Relaxed structures: BiAt

One point defect at a time was put into BiAt: Bi vacancy (5-fold site); At vacancy (site 2 of 2). The perfect cell has 24 atoms. Its lattice was held, and the atoms relaxed.

BiAt (C2/m), relaxed in r2SCAN+D3(BJ):
{"group": "C2/m", "cell": {"a": 15.069, "b": 4.428, "c": 10.746, "beta": 108.01}, "sites": [["At", "4i", 0.0436, 0.5, 0.7189], ["At", "4i", 0.137, 0, 0.1118], ["Bi", "4i", 0.1794, 0, 0.4896], ["Bi", "4i", 0.2034, 0, 0.7834]]}

BiAt (C2/m), relaxed in rVV10:
{"group": "C2/m", "cell": {"a": 14.966, "b": 4.521, "c": 10.795, "beta": 109.41}, "sites": [["At", "4i", 0.0342, 0.5, 0.7163], ["At", "4i", 0.1371, 0, 0.1053], ["Bi", "4i", 0.1767, 0, 0.4841], ["Bi", "4i", 0.1984, 0, 0.7825]]}

A neutral Bi vacancy (5-fold site) in BiAt (C2/m), 24-atom cell, relaxed in r2SCAN+D3(BJ):
23
Lattice="7.5328 6.6421 -0.1613 -7.5328 6.6421 0.1613 -3.1023 0 10.2887" pbc="T T T"
At 1.853 4.413 1.065
At 1.853 8.871 1.065
At -5.786 6.642 1.404
Bi 3.858 6.642 2.153
Bi -3.564 4.384 2.348
Bi -3.564 8.901 2.348
At -1.418 2.211 2.894
At -1.399 6.642 2.937
At -1.418 11.073 2.894
Bi -6.222 6.642 4.668
Bi 1.247 4.409 5.024
Bi 1.247 8.875 5.024
Bi 3.256 6.642 5.193
Bi -4.246 4.453 5.379
Bi -4.246 8.831 5.379
At -1.538 2.074 7.206
At -1.538 11.21 7.206
At -1.764 6.642 7.384
Bi 0.465 4.288 7.986
Bi 0.465 8.996 7.986
At 2.466 6.642 9.135
At -5.126 4.439 9.32
At -5.126 8.845 9.32

A neutral Bi vacancy (5-fold site) in BiAt (C2/m), 24-atom cell, relaxed in rVV10:
23
Lattice="7.4784 6.7815 -0.2661 -7.4784 6.7815 0.2661 -3.2226 0 10.3026" pbc="T T T"
At 1.759 4.5 0.974
At 1.759 9.063 0.974
At -5.785 6.782 1.331
Bi 3.812 6.782 2.082
Bi -3.59 4.5 2.378
Bi -3.59 9.063 2.378
At -1.387 2.269 2.909
At -1.387 11.294 2.909
At -1.371 6.782 2.978
Bi -6.269 6.782 4.78
Bi 1.127 4.499 4.951
Bi 1.127 9.064 4.951
Bi 3.169 6.782 5.163
Bi -4.277 4.54 5.485
Bi -4.277 9.023 5.485
At -1.652 2.056 7.217
At -1.652 11.507 7.217
At -1.923 6.782 7.417
Bi 0.342 4.379 7.969
Bi 0.342 9.184 7.969
At 2.374 6.782 9.094
At -5.141 4.536 9.398
At -5.141 9.027 9.398

A neutral At vacancy (site 2 of 2) in BiAt (C2/m), 24-atom cell, relaxed in r2SCAN+D3(BJ):
23
Lattice="7.5328 6.6421 -0.1613 -7.5328 6.6421 0.1613 -3.1023 0 10.2887" pbc="T T T"
At 1.984 4.501 1.092
At 1.984 8.783 1.092
At -6.209 6.642 1.334
Bi 4.079 6.642 2.209
Bi -3.868 4.753 2.291
Bi -3.868 8.531 2.291
At -1.576 2.547 2.978
At -1.576 10.737 2.978
Bi 1.266 4.488 4.913
Bi 1.266 8.796 4.913
Bi -6.539 6.642 5.228
Bi 3.382 6.642 5.193
Bi -4.378 4.526 5.27
Bi -4.378 8.758 5.27
At -1.544 6.642 7.17
At -1.605 2.232 7.437
At -1.605 11.052 7.437
Bi 0.634 4.434 7.915
Bi 0.634 8.851 7.915
Bi -6.941 6.642 8.25
At 2.679 6.642 9.001
At -4.836 4.419 9.18
At -4.836 8.865 9.18

A neutral At vacancy (site 2 of 2) in BiAt (C2/m), 24-atom cell, relaxed in rVV10:
23
Lattice="7.4784 6.7815 -0.2661 -7.4784 6.7815 0.2661 -3.2226 0 10.3026" pbc="T T T"
At 1.896 4.568 1.006
At 1.896 8.996 1.006
At -6.076 6.782 1.325
Bi 4.012 6.782 2.148
Bi -3.779 4.775 2.338
Bi -3.779 8.788 2.338
At -1.476 2.507 2.994
At -1.476 11.056 2.994
Bi 1.143 4.57 4.85
Bi 1.143 8.993 4.85
Bi -6.542 6.782 5.23
Bi 3.272 6.782 5.186
Bi -4.372 4.593 5.367
Bi -4.372 8.97 5.367
At -1.731 6.782 7.137
At -1.802 2.267 7.418
At -1.802 11.296 7.418
Bi 0.462 4.51 7.896
Bi 0.462 9.053 7.896
Bi -7.035 6.782 8.304
At 2.51 6.782 9.013
At -4.908 4.521 9.307
At -4.908 9.042 9.307
